Relaxed structures from a DFT study of these cases, among others:
- tricarbonyl(trimethylenemethane)ruthenium adsorbed on a full inhibitor layer of 1,2,4-triazole (bound by triazole → C2H3N3*; 3.8 per nm²) on bare Ru(0001)
- the reaction Ru(tmm)(CO)3 → Ru(tmm)(CO)2* + CO* (Ru(tmm)(CO)3 = tricarbonyl(trimethylenemethane)ruthenium) at a full inhibitor layer of 1,2,4-triazole (bound by triazole → C2H3N3*; 3.8 per nm²) on bare Ru(0001)
- the reaction Ru(tmm)(CO)3 → C7H5O3Ru* + H* (by C-H scission; Ru(tmm)(CO)3 = tricarbonyl(trimethylenemethane)ruthenium) at a full inhibitor layer of 1,2,4-triazole (bound by triazole → C2H3N3*; 3.8 per nm²) on bare Ru(0001)
- the reaction [C2H3N3]* + Ru(tmm)(CO)3 → [C2H3N3]Ru(tmm)(CO)2* + CO (Ru(tmm)(CO)3 = tricarbonyl(trimethylenemethane)ruthenium) at a full inhibitor layer of 1,2,4-triazole (bound by triazole → C2H3N3*; 3.8 per nm²) on bare Ru(0001)
- tricarbonyl(trimethylenemethane)ruthenium adsorbed on a full inhibitor layer of 1,2,4-triazole (bound by triazole → C2H3N3*; 3.8 per nm²), less one molecule per cell, on bare Ru(0001)
- the reaction Ru(tmm)(CO)3 → C7H5O3Ru* + H* (by C-H scission; Ru(tmm)(CO)3 = tricarbonyl(trimethylenemethane)ruthenium) at a full inhibitor layer of 1,2,4-triazole (bound by triazole → C2H3N3*; 3.8 per nm²), less one molecule per cell, on bare Ru(0001)
- the reaction Ru(tmm)(CO)3 → Ru(tmm)(CO)2* + CO* (Ru(tmm)(CO)3 = tricarbonyl(trimethylenemethane)ruthenium) at a full inhibitor layer of 1,2,4-triazole (bound by triazole → C2H3N3*; 3.8 per nm²), less one molecule per cell, on bare Ru(0001)
- the reaction [C2H3N3]* + Ru(tmm)(CO)3 → [C2H3N3]Ru(tmm)(CO)2* + CO (Ru(tmm)(CO)3 = tricarbonyl(trimethylenemethane)ruthenium) at a full inhibitor layer of 1,2,4-triazole (bound by triazole → C2H3N3*; 3.8 per nm²), less one molecule per cell, on bare Ru(0001)

They can include metastable forms and reference structures, such as a clean host or a free molecule. Learned potentials proposed many of the starting structures, and made any amorphous part.

A slab (C19H24N18O3Ru101), relaxed in r2SCAN+rVV10 with the first 50 atoms held:
165
Lattice="13.485 0 0 -6.7425 11.6784 0 0 0 27.5" pbc="T T F"
Ru 0 1.557 6
Ru 2.697 1.557 6
Ru 5.394 1.557 6
Ru 8.091 1.557 6
Ru 10.788 1.557 6
Ru -1.349 3.893 6
Ru 1.348 3.893 6
Ru 4.045 3.893 6
Ru 6.742 3.893 6
Ru 9.439 3.893 6
Ru -2.697 6.229 6
Ru 0 6.229 6
Ru 2.697 6.229 6
Ru 5.394 6.229 6
Ru 8.091 6.229 6
Ru -4.046 8.564 6
Ru -1.349 8.564 6
Ru 1.348 8.564 6
Ru 4.045 8.564 6
Ru 6.742 8.564 6
Ru -5.394 10.9 6
Ru -2.697 10.9 6
Ru 0 10.9 6
Ru 2.697 10.9 6
Ru 5.394 10.9 6
Ru 1.348 0.779 8.126
Ru 4.045 0.779 8.126
Ru 6.742 0.779 8.126
Ru 9.439 0.779 8.126
Ru 12.136 0.779 8.126
Ru 0 3.114 8.126
Ru 2.697 3.114 8.126
Ru 5.394 3.114 8.126
Ru 8.091 3.114 8.126
Ru 10.788 3.114 8.126
Ru -1.349 5.45 8.126
Ru 1.348 5.45 8.126
Ru 4.045 5.45 8.126
Ru 6.742 5.45 8.126
Ru 9.439 5.45 8.126
Ru -2.697 7.786 8.126
Ru 0 7.786 8.126
Ru 2.697 7.786 8.126
Ru 5.394 7.786 8.126
Ru 8.091 7.786 8.126
Ru -4.046 10.121 8.126
Ru -1.349 10.121 8.126
Ru 1.348 10.121 8.126
Ru 4.045 10.121 8.126
Ru 6.742 10.121 8.126
Ru -0.008 1.546 10.225
Ru 10.778 1.561 10.239
Ru -1.368 3.873 10.239
Ru 1.342 3.902 10.221
Ru 4.038 3.906 10.237
Ru 6.738 3.899 10.243
Ru 0.004 6.244 10.234
Ru 5.4 6.234 10.238
Ru 2.709 6.255 10.239
Ru 4.048 8.543 10.233
Ru -1.364 8.58 10.247
Ru 2.68 10.907 10.243
Ru 5.396 10.897 10.226
Ru 5.391 1.547 10.266
Ru 8.073 1.546 10.265
Ru 2.702 1.556 10.255
Ru 9.45 3.882 10.259
Ru -2.684 6.231 10.26
Ru 8.097 6.239 10.251
Ru -4.047 8.562 10.259
Ru 1.364 8.571 10.268
Ru 6.743 8.562 10.262
Ru -5.375 10.881 10.258
Ru -2.692 10.902 10.256
Ru -0.01 10.902 10.251
Ru 9.417 0.726 12.321
Ru 1.341 0.757 12.251
Ru 12.106 0.792 12.285
Ru -0.002 3.104 12.292
Ru 2.659 3.125 12.253
Ru 8.087 3.12 12.268
Ru 5.371 3.163 12.267
Ru -1.291 5.404 12.294
Ru 1.32 5.426 12.268
Ru 9.461 5.414 12.276
Ru 4.056 5.451 12.322
Ru 6.785 5.485 12.29
Ru 8.092 7.718 12.344
Ru -2.658 7.783 12.331
Ru -0.023 7.823 12.274
Ru 4.03 10.092 12.257
Ru -1.341 10.15 12.288
Ru 1.339 10.179 12.333
Ru 6.76 10.182 12.3
Ru 3.977 0.805 12.379
Ru 6.672 0.861 12.398
Ru 10.746 3.104 12.37
Ru 2.62 7.762 12.399
Ru 5.351 7.836 12.354
Ru -4.063 10.069 12.366
N 0.35 4.576 13.827
N 7.539 6.631 14.149
N 2.135 11.374 14.14
N 2.064 2.96 14.238
N 12.175 0.834 14.33
N 6.802 1.42 14.333
N 5.471 3.354 14.318
N 9.274 5.136 14.319
N 2.281 7.529 14.348
N -0.052 7.708 14.323
N 5.345 8.116 14.343
N 3.915 9.945 14.302
N 7.104 10.946 14.269
N 3.389 1.07 14.401
N 10.634 3.23 14.367
N 4.248 5.294 14.358
N -2.346 7.754 14.371
N -4.292 9.877 14.363
C 0.79 3.49 14.463
H 8.145 0.218 14.65
H 6.752 7.104 14.639
H 11.628 1.542 14.832
C 2.525 1.905 14.925
C 6.266 2.415 14.935
C 8.287 5.807 14.878
H 3.843 6.054 14.903
C -5.323 10.335 14.944
C 2.941 10.608 14.877
C 13.043 0.106 14.954
H 3.61 0.303 15.027
C 9.972 4.123 14.981
C 4.914 4.374 14.989
C 1.167 7.554 14.96
C -1.202 7.674 14.995
H -3.161 7.904 14.957
C 4.669 8.988 14.965
H 0.203 3.064 15.283
H -1.106 11.489 15.51
H -2.226 10.053 15.836
H 2.144 1.73 15.937
H 8.05 5.649 15.935
H 2.759 10.5 15.949
H 13.181 0.185 16.038
H 6.43 2.568 16.013
H -5.43 10.302 16.039
H 9.894 4.141 16.078
H 5.031 4.413 16.074
H 1.115 7.443 16.055
H -1.164 7.594 16.082
H 4.639 9.034 16.063
C -1.444 10.717 16.196
H 7.413 0.397 17.017
C -0.522 10.274 17.19
C 0.345 11.295 17.697
O 4.416 2.774 17.832
H -1.812 8.675 17.899
C 4.627 1.656 17.972
C -1.045 9.385 18.182
Ru -1.813 11.478 18.301
C -3.666 11.033 18.409
O -4.775 10.753 18.475
H 1.009 11.059 18.52
H -0.417 9.099 19.017
C 5.236 0.004 20.176
O 5.444 0.095 21.298

A slab (C19H24N18O3Ru101), relaxed in r2SCAN+rVV10 with the first 50 atoms held:
165
Lattice="13.485 0 0 -6.7425 11.6784 0 0 0 27.5" pbc="T T F"
Ru 0 1.557 6
Ru 2.697 1.557 6
Ru 5.394 1.557 6
Ru 8.091 1.557 6
Ru 10.788 1.557 6
Ru -1.349 3.893 6
Ru 1.348 3.893 6
Ru 4.045 3.893 6
Ru 6.742 3.893 6
Ru 9.439 3.893 6
Ru -2.697 6.229 6
Ru 0 6.229 6
Ru 2.697 6.229 6
Ru 5.394 6.229 6
Ru 8.091 6.229 6
Ru -4.046 8.564 6
Ru -1.349 8.564 6
Ru 1.348 8.564 6
Ru 4.045 8.564 6
Ru 6.742 8.564 6
Ru -5.394 10.9 6
Ru -2.697 10.9 6
Ru 0 10.9 6
Ru 2.697 10.9 6
Ru 5.394 10.9 6
Ru 1.348 0.779 8.126
Ru 4.045 0.779 8.126
Ru 6.742 0.779 8.126
Ru 9.439 0.779 8.126
Ru 12.136 0.779 8.126
Ru 0 3.114 8.126
Ru 2.697 3.114 8.126
Ru 5.394 3.114 8.126
Ru 8.091 3.114 8.126
Ru 10.788 3.114 8.126
Ru -1.349 5.45 8.126
Ru 1.348 5.45 8.126
Ru 4.045 5.45 8.126
Ru 6.742 5.45 8.126
Ru 9.439 5.45 8.126
Ru -2.697 7.786 8.126
Ru 0 7.786 8.126
Ru 2.697 7.786 8.126
Ru 5.394 7.786 8.126
Ru 8.091 7.786 8.126
Ru -4.046 10.121 8.126
Ru -1.349 10.121 8.126
Ru 1.348 10.121 8.126
Ru 4.045 10.121 8.126
Ru 6.742 10.121 8.126
Ru -0.004 1.552 10.219
Ru 10.773 1.561 10.239
Ru -1.364 3.881 10.223
Ru 1.341 3.908 10.214
Ru 4.046 3.902 10.231
Ru 6.743 3.902 10.241
Ru 2.718 6.24 10.215
Ru 5.405 6.235 10.229
Ru -4.044 8.565 10.221
Ru -1.361 8.562 10.237
Ru 4.054 8.552 10.234
Ru -5.388 10.882 10.248
Ru -2.705 10.914 10.244
Ru 0.005 10.914 10.237
Ru 5.392 10.899 10.23
Ru 5.4 1.539 10.273
Ru 8.068 1.545 10.273
Ru 2.698 1.56 10.252
Ru 9.468 3.889 10.263
Ru -2.676 6.235 10.263
Ru -0.012 6.241 10.266
Ru 8.1 6.247 10.255
Ru 1.36 8.568 10.261
Ru 6.738 8.562 10.269
Ru 2.677 10.908 10.255
Ru 2.661 3.13 12.246
Ru 1.336 0.729 12.257
Ru 9.42 0.736 12.341
Ru 12.122 0.812 12.274
Ru 0.008 3.108 12.283
Ru 8.095 3.131 12.261
Ru 5.385 3.159 12.266
Ru 1.351 5.447 12.276
Ru 4.072 5.446 12.312
Ru 9.444 5.409 12.291
Ru 6.784 5.502 12.285
Ru 2.677 7.735 12.324
Ru 8.11 7.726 12.348
Ru 0.008 7.861 12.312
Ru -4.057 10.076 12.325
Ru -1.391 10.146 12.288
Ru 1.316 10.079 12.32
Ru 4.023 10.12 12.267
Ru 6.764 10.178 12.302
Ru 3.966 0.83 12.371
Ru 6.704 0.855 12.427
Ru 10.747 3.105 12.374
Ru -2.666 7.747 12.351
Ru 5.356 7.858 12.364
Ru -1.236 5.427 12.526
N 0.366 4.572 13.787
C -1.911 6.72 13.891
N 7.476 6.62 14.132
N 2.078 2.982 14.227
N 0.601 8.981 14.187
N -6.219 11.153 14.214
N 12.254 0.939 14.313
N 6.756 1.38 14.348
N 10.534 3.182 14.349
N 5.476 3.351 14.317
N 9.123 5.038 14.305
N 4.241 5.285 14.346
N 2.472 7.563 14.306
N 5.368 8.228 14.327
N -4.194 9.967 14.336
N -1.438 10.005 14.333
N 3.986 10.105 14.316
N 9.335 0.249 14.351
N 3.477 1.157 14.41
C 0.789 3.471 14.432
H 6.713 7.132 14.62
H 11.656 1.602 14.822
H -2.341 10.068 14.823
C 13.157 0.257 14.925
H 8.626 0.757 14.885
C 2.615 1.985 14.947
C 8.173 5.757 14.866
H 3.771 6.025 14.877
C 1.566 8.224 14.882
C -0.456 9.42 14.92
C -5.185 10.512 14.907
C 6.207 2.368 14.951
C 9.798 4.014 14.964
C 4.877 4.351 14.986
C 4.719 9.128 14.953
C 3.228 10.977 14.981
H 3.841 0.475 15.066
O -1.914 6.789 15.101
H 0.196 3.048 15.241
H 7.932 5.616 15.924
H 13.284 0.326 16.01
H 2.308 1.865 15.991
H 6.295 2.472 16.044
H 1.461 8.237 15.976
H -0.475 9.188 15.985
H -5.271 10.541 16.005
H 9.655 3.981 16.051
H 4.931 4.361 16.078
H 4.72 9.167 16.052
H 3.133 10.875 16.066
O 1.754 5.667 16.89
C 0.616 5.858 16.861
C -1.385 4.13 16.97
O -1.41 2.98 17.115
Ru -1.251 5.985 17.066
H -3.894 7.015 17.31
H -2.128 8.712 17.359
C -3.288 6.387 17.954
C -1.529 8.057 17.984
H 9.716 5.519 18.388
H -0.643 8.483 18.439
C -2.181 6.971 18.633
C -1.276 6.01 19.22
H -1.694 5.119 19.675
H -0.365 6.376 19.678

A slab (C19H24N18O3Ru101), relaxed in r2SCAN+rVV10 with the first 50 atoms held:
165
Lattice="13.485 0 0 -6.7425 11.6784 0 0 0 27.5" pbc="T T F"
Ru 0 1.557 6
Ru 2.697 1.557 6
Ru 5.394 1.557 6
Ru 8.091 1.557 6
Ru 10.788 1.557 6
Ru -1.349 3.893 6
Ru 1.348 3.893 6
Ru 4.045 3.893 6
Ru 6.742 3.893 6
Ru 9.439 3.893 6
Ru -2.697 6.229 6
Ru 0 6.229 6
Ru 2.697 6.229 6
Ru 5.394 6.229 6
Ru 8.091 6.229 6
Ru -4.046 8.564 6
Ru -1.349 8.564 6
Ru 1.348 8.564 6
Ru 4.045 8.564 6
Ru 6.742 8.564 6
Ru -5.394 10.9 6
Ru -2.697 10.9 6
Ru 0 10.9 6
Ru 2.697 10.9 6
Ru 5.394 10.9 6
Ru 1.348 0.779 8.126
Ru 4.045 0.779 8.126
Ru 6.742 0.779 8.126
Ru 9.439 0.779 8.126
Ru 12.136 0.779 8.126
Ru 0 3.114 8.126
Ru 2.697 3.114 8.126
Ru 5.394 3.114 8.126
Ru 8.091 3.114 8.126
Ru 10.788 3.114 8.126
Ru -1.349 5.45 8.126
Ru 1.348 5.45 8.126
Ru 4.045 5.45 8.126
Ru 6.742 5.45 8.126
Ru 9.439 5.45 8.126
Ru -2.697 7.786 8.126
Ru 0 7.786 8.126
Ru 2.697 7.786 8.126
Ru 5.394 7.786 8.126
Ru 8.091 7.786 8.126
Ru -4.046 10.121 8.126
Ru -1.349 10.121 8.126
Ru 1.348 10.121 8.126
Ru 4.045 10.121 8.126
Ru 6.742 10.121 8.126
Ru -0.003 1.552 10.219
Ru 10.773 1.561 10.239
Ru -1.364 3.882 10.224
Ru 1.341 3.908 10.214
Ru 4.046 3.902 10.231
Ru 6.743 3.902 10.241
Ru 2.718 6.24 10.215
Ru 5.404 6.235 10.229
Ru -4.044 8.565 10.22
Ru -1.361 8.561 10.237
Ru 4.053 8.552 10.235
Ru -5.388 10.883 10.248
Ru -2.704 10.914 10.243
Ru 0.004 10.913 10.236
Ru 5.392 10.898 10.23
Ru 5.4 1.539 10.273
Ru 8.068 1.545 10.273
Ru 2.698 1.559 10.253
Ru 9.467 3.889 10.263
Ru -2.676 6.236 10.262
Ru -0.011 6.241 10.267
Ru 8.1 6.247 10.255
Ru 1.36 8.568 10.261
Ru 6.738 8.561 10.269
Ru 2.677 10.908 10.255
Ru 2.66 3.129 12.245
Ru 1.333 0.726 12.26
Ru 9.42 0.735 12.34
Ru 12.121 0.813 12.273
Ru 0.006 3.109 12.283
Ru 8.095 3.13 12.261
Ru 5.384 3.16 12.266
Ru 1.351 5.445 12.275
Ru 4.071 5.446 12.311
Ru 9.444 5.41 12.29
Ru 6.784 5.502 12.283
Ru -2.666 7.747 12.349
Ru 2.678 7.735 12.325
Ru 8.111 7.726 12.348
Ru 0.008 7.861 12.313
Ru -4.056 10.076 12.324
Ru -1.391 10.147 12.289
Ru 1.315 10.08 12.32
Ru 4.024 10.119 12.268
Ru 6.763 10.176 12.302
Ru 3.967 0.831 12.372
Ru 6.703 0.856 12.427
Ru 10.745 3.105 12.372
Ru 5.356 7.857 12.364
Ru -1.235 5.428 12.527
N 0.368 4.57 13.789
C -1.911 6.723 13.889
N 7.488 6.635 14.136
N 2.082 2.984 14.228
N 0.602 8.98 14.187
N -6.205 11.178 14.207
N 12.254 0.947 14.312
N 6.759 1.384 14.348
N 10.527 3.179 14.347
N 5.479 3.355 14.317
N 9.125 5.043 14.305
N 4.243 5.288 14.346
N 2.473 7.564 14.307
N 5.372 8.231 14.326
N -4.193 9.971 14.335
N -1.437 10.006 14.334
N 3.988 10.108 14.316
N 9.336 0.249 14.35
N 3.485 1.162 14.411
C 0.797 3.477 14.44
H 6.723 7.146 14.622
H 11.65 1.605 14.821
H -2.34 10.07 14.824
C 13.162 0.271 14.923
H 8.627 0.758 14.883
C 8.178 5.765 14.867
H 3.773 6.029 14.877
C 1.567 8.225 14.883
C -0.455 9.421 14.921
C -5.179 10.526 14.903
C 2.624 1.991 14.95
C 6.211 2.372 14.95
C 9.793 4.013 14.962
C 4.88 4.354 14.986
C 4.723 9.131 14.952
C 3.23 10.98 14.98
H 3.857 0.486 15.069
O -1.915 6.795 15.099
H 0.207 3.057 15.253
H 7.933 5.619 15.922
H 13.286 0.333 16.008
H 2.325 1.876 15.996
H 6.299 2.475 16.044
H 9.647 3.977 16.048
H 1.462 8.239 15.976
H -0.474 9.187 15.985
H -5.272 10.552 16.001
H 4.935 4.365 16.078
H 4.724 9.171 16.051
H 3.135 10.877 16.065
O 1.734 5.689 16.918
C 0.596 5.878 16.884
C -1.396 4.145 16.974
O -1.413 2.995 17.112
Ru -1.273 6.002 17.072
H -3.92 7.032 17.287
H -2.152 8.73 17.348
C -3.319 6.405 17.938
C -1.56 8.075 17.98
H 9.682 5.537 18.37
H -0.677 8.502 18.441
C -2.218 6.992 18.626
C -1.319 6.031 19.224
H -1.743 5.142 19.676
H -0.412 6.398 19.691

A slab (C19H24N18O3Ru101), relaxed in r2SCAN+rVV10 with the first 50 atoms held:
165
Lattice="13.485 0 0 -6.7425 11.6784 0 0 0 27.5" pbc="T T F"
Ru 0 1.557 6
Ru 2.697 1.557 6
Ru 5.394 1.557 6
Ru 8.091 1.557 6
Ru 10.788 1.557 6
Ru -1.349 3.893 6
Ru 1.348 3.893 6
Ru 4.045 3.893 6
Ru 6.742 3.893 6
Ru 9.439 3.893 6
Ru -2.697 6.229 6
Ru 0 6.229 6
Ru 2.697 6.229 6
Ru 5.394 6.229 6
Ru 8.091 6.229 6
Ru -4.046 8.564 6
Ru -1.349 8.564 6
Ru 1.348 8.564 6
Ru 4.045 8.564 6
Ru 6.742 8.564 6
Ru -5.394 10.9 6
Ru -2.697 10.9 6
Ru 0 10.9 6
Ru 2.697 10.9 6
Ru 5.394 10.9 6
Ru 1.348 0.779 8.126
Ru 4.045 0.779 8.126
Ru 6.742 0.779 8.126
Ru 9.439 0.779 8.126
Ru 12.136 0.779 8.126
Ru 0 3.114 8.126
Ru 2.697 3.114 8.126
Ru 5.394 3.114 8.126
Ru 8.091 3.114 8.126
Ru 10.788 3.114 8.126
Ru -1.349 5.45 8.126
Ru 1.348 5.45 8.126
Ru 4.045 5.45 8.126
Ru 6.742 5.45 8.126
Ru 9.439 5.45 8.126
Ru -2.697 7.786 8.126
Ru 0 7.786 8.126
Ru 2.697 7.786 8.126
Ru 5.394 7.786 8.126
Ru 8.091 7.786 8.126
Ru -4.046 10.121 8.126
Ru -1.349 10.121 8.126
Ru 1.348 10.121 8.126
Ru 4.045 10.121 8.126
Ru 6.742 10.121 8.126
Ru 0.003 1.549 10.22
Ru 10.776 1.569 10.231
Ru -1.368 3.875 10.239
Ru 1.344 3.901 10.216
Ru 4.036 3.901 10.231
Ru 6.741 3.895 10.249
Ru -2.685 6.229 10.249
Ru 0 6.24 10.218
Ru 5.4 6.236 10.233
Ru 2.712 6.263 10.232
Ru 4.056 8.55 10.239
Ru -4.044 8.559 10.247
Ru -1.365 8.583 10.238
Ru -5.379 10.888 10.249
Ru -0.029 10.909 10.226
Ru 2.684 10.911 10.238
Ru 5.389 10.896 10.231
Ru 5.397 1.536 10.285
Ru 8.062 1.55 10.276
Ru 2.698 1.555 10.257
Ru 9.439 3.873 10.251
Ru 8.091 6.24 10.251
Ru 1.372 8.562 10.255
Ru 6.737 8.559 10.272
Ru -2.69 10.913 10.256
Ru 2.642 3.13 12.249
Ru 1.315 5.434 12.243
Ru 1.34 0.72 12.274
Ru 9.477 0.737 12.32
Ru 12.134 0.828 12.264
Ru -0.003 3.118 12.274
Ru 8.057 3.088 12.334
Ru 5.362 3.169 12.276
Ru -1.288 5.409 12.279
Ru 9.449 5.418 12.267
Ru 4.036 5.46 12.305
Ru 6.786 5.501 12.292
Ru 8.101 7.73 12.345
Ru -2.653 7.776 12.316
Ru -0.019 7.795 12.261
Ru 1.309 10.14 12.268
Ru 4.019 10.122 12.268
Ru 6.755 10.188 12.288
Ru 3.971 0.886 12.444
Ru 10.742 3.132 12.371
Ru 2.627 7.771 12.399
Ru 5.343 7.844 12.374
Ru -4.095 10.025 12.36
Ru -1.282 10.143 12.356
Ru 6.726 0.866 12.591
H -2.703 10.9 13.196
N 0.319 4.62 13.815
C -0.076 10.853 13.932
H 1.076 10.634 13.999
N 7.41 2.088 14.127
N 7.518 6.615 14.143
N 2.056 3.068 14.233
N -6.18 11.231 14.195
N 12.349 1.07 14.293
N 5.577 3.554 14.319
N 9.328 5.219 14.318
N 4.199 5.377 14.349
N 2.279 7.505 14.334
N -0.059 7.589 14.302
N -2.344 7.754 14.35
N 5.337 8.2 14.341
N -4.42 9.685 14.342
N 4.033 10.139 14.323
N 9.61 0.432 14.356
N 10.736 3.361 14.359
N 3.555 1.35 14.473
C 0.823 3.622 14.523
H 6.764 7.119 14.647
H 11.786 1.778 14.783
C 6.73 3.005 14.767
C 13.235 0.37 14.908
H 9.109 1.136 14.898
C 8.358 5.898 14.89
H 3.758 6.146 14.862
C 1.158 7.437 14.936
H -3.151 8.019 14.913
C -5.31 10.39 14.899
C 2.687 2.17 15.001
C 10.09 4.259 14.983
C 4.979 4.569 14.985
C -1.21 7.614 14.975
C 4.734 9.137 14.96
C 3.464 11.147 14.992
H 4.061 0.817 15.173
C -0.435 10.48 15.3
H -2.594 10.799 15.342
H 0.296 3.257 15.411
H 7.14 3.412 15.702
C -1.723 10.553 15.933
H -0.111 0.436 15.992
H 8.211 5.838 15.973
H 1.11 7.246 16.017
H 1.595 10.043 15.967
H -5.469 10.358 15.989
H 2.484 2.145 16.074
H 10.069 4.306 16.081
H 5.182 4.691 16.05
H -1.179 7.556 16.066
H 4.756 9.197 16.059
H 3.513 11.151 16.085
C 0.557 10.078 16.268
H -1.946 9.766 16.649
Ru 6.394 0.284 16.953
H 0.282 9.293 16.966
C 8.035 1.223 17.23
C 5.269 1.798 17.232
O 9.029 1.768 17.446
O 4.592 2.679 17.547
C -0.592 11.271 18.677
O -0.704 10.854 19.743

A slab (C19H24N18O3Ru101), relaxed in r2SCAN+rVV10 with the first 50 atoms held:
165
Lattice="13.485 0 0 -6.7425 11.6784 0 0 0 27.5" pbc="T T F"
Ru 0 1.557 6
Ru 2.697 1.557 6
Ru 5.394 1.557 6
Ru 8.091 1.557 6
Ru 10.788 1.557 6
Ru -1.349 3.893 6
Ru 1.348 3.893 6
Ru 4.045 3.893 6
Ru 6.742 3.893 6
Ru 9.439 3.893 6
Ru -2.697 6.229 6
Ru 0 6.229 6
Ru 2.697 6.229 6
Ru 5.394 6.229 6
Ru 8.091 6.229 6
Ru -4.046 8.564 6
Ru -1.349 8.564 6
Ru 1.348 8.564 6
Ru 4.045 8.564 6
Ru 6.742 8.564 6
Ru -5.394 10.9 6
Ru -2.697 10.9 6
Ru 0 10.9 6
Ru 2.697 10.9 6
Ru 5.394 10.9 6
Ru 1.348 0.779 8.126
Ru 4.045 0.779 8.126
Ru 6.742 0.779 8.126
Ru 9.439 0.779 8.126
Ru 12.136 0.779 8.126
Ru 0 3.114 8.126
Ru 2.697 3.114 8.126
Ru 5.394 3.114 8.126
Ru 8.091 3.114 8.126
Ru 10.788 3.114 8.126
Ru -1.349 5.45 8.126
Ru 1.348 5.45 8.126
Ru 4.045 5.45 8.126
Ru 6.742 5.45 8.126
Ru 9.439 5.45 8.126
Ru -2.697 7.786 8.126
Ru 0 7.786 8.126
Ru 2.697 7.786 8.126
Ru 5.394 7.786 8.126
Ru 8.091 7.786 8.126
Ru -4.046 10.121 8.126
Ru -1.349 10.121 8.126
Ru 1.348 10.121 8.126
Ru 4.045 10.121 8.126
Ru 6.742 10.121 8.126
Ru 0.002 1.548 10.229
Ru 10.781 1.568 10.242
Ru -1.368 3.876 10.24
Ru 1.341 3.9 10.221
Ru 4.034 3.9 10.23
Ru 6.744 3.9 10.248
Ru 0 6.245 10.22
Ru 5.403 6.239 10.234
Ru 8.088 6.248 10.239
Ru 2.708 6.261 10.232
Ru -4.046 8.544 10.231
Ru -1.366 8.587 10.243
Ru 4.055 8.552 10.242
Ru -5.387 10.899 10.219
Ru -2.673 10.929 10.241
Ru -0.026 10.909 10.225
Ru 2.681 10.91 10.242
Ru 5.381 10.903 10.241
Ru 5.4 1.543 10.283
Ru 2.697 1.55 10.259
Ru 8.065 1.552 10.278
Ru 9.44 3.878 10.254
Ru -2.697 6.236 10.26
Ru 6.746 8.537 10.283
Ru 1.368 8.563 10.259
Ru 2.638 3.12 12.249
Ru 1.31 5.433 12.248
Ru 1.322 0.711 12.3
Ru 9.484 0.737 12.326
Ru 12.157 0.836 12.292
Ru -0.007 3.124 12.28
Ru 8.058 3.088 12.332
Ru 5.369 3.179 12.273
Ru -1.298 5.417 12.272
Ru 9.433 5.431 12.287
Ru 4.033 5.453 12.305
Ru 6.783 5.522 12.282
Ru -2.652 7.768 12.337
Ru -0.03 7.802 12.266
Ru -4.085 10.054 12.255
Ru 1.301 10.141 12.276
Ru 4.016 10.12 12.271
Ru 6.752 10.123 12.251
Ru 3.982 0.882 12.448
Ru 10.741 3.139 12.365
Ru 2.623 7.769 12.395
Ru 5.306 7.825 12.387
Ru -1.308 10.153 12.359
Ru 6.723 0.87 12.584
Ru 8.105 7.784 12.565
H -2.781 10.875 13.23
N 0.358 4.607 13.849
N -5.109 9.434 13.839
C -0.105 10.861 13.927
H 1.048 10.652 14.009
N 7.413 2.087 14.128
N 2.115 3.082 14.246
N 7.415 6.495 14.169
N 12.418 1.182 14.327
N 5.583 3.551 14.318
N 9.292 5.191 14.338
N 4.189 5.36 14.349
N 2.275 7.497 14.331
N -0.063 7.589 14.312
N 4.024 10.124 14.33
N -5.918 11.587 14.318
N 9.641 0.441 14.365
N 10.715 3.343 14.361
N -2.353 7.642 14.383
N 5.249 8.129 14.364
N 3.638 1.388 14.472
C 0.925 3.677 14.59
C -5.86 10.243 14.56
H 6.644 6.972 14.672
H 11.763 1.842 14.784
C 6.717 2.983 14.781
H 9.15 1.149 14.91
C 8.276 5.792 14.915
H 3.746 6.128 14.861
C 1.159 7.428 14.936
C -0.151 0.592 15.003
C 2.784 2.209 15.013
C 10.066 4.228 14.995
C 4.97 4.553 14.987
C -1.203 7.508 14.989
H -3.158 7.601 14.995
C 4.654 9.078 14.973
C 3.466 11.137 15.001
H 4.175 0.877 15.166
C -0.496 10.468 15.283
H -2.66 10.803 15.319
H 7.023 9.838 15.375
H 0.463 3.372 15.536
H 7.102 3.357 15.74
C -1.795 10.516 15.905
H 8.098 5.676 15.988
H 1.115 7.224 16.015
H 1.525 10.02 15.97
H -0.135 0.609 16.097
H 2.617 2.208 16.092
H 10.039 4.263 16.093
H 5.164 4.669 16.055
H -1.162 7.341 16.068
H 4.63 9.12 16.073
H 3.496 11.129 16.094
C 0.481 10.041 16.257
H -2.019 9.703 16.589
H 0.199 9.232 16.925
Ru 6.315 0.225 16.976
C 7.967 1.142 17.238
C 5.242 1.769 17.277
O 8.974 1.671 17.436
O 4.62 2.687 17.609
C -0.684 11.174 18.688
O -0.8 10.732 19.743
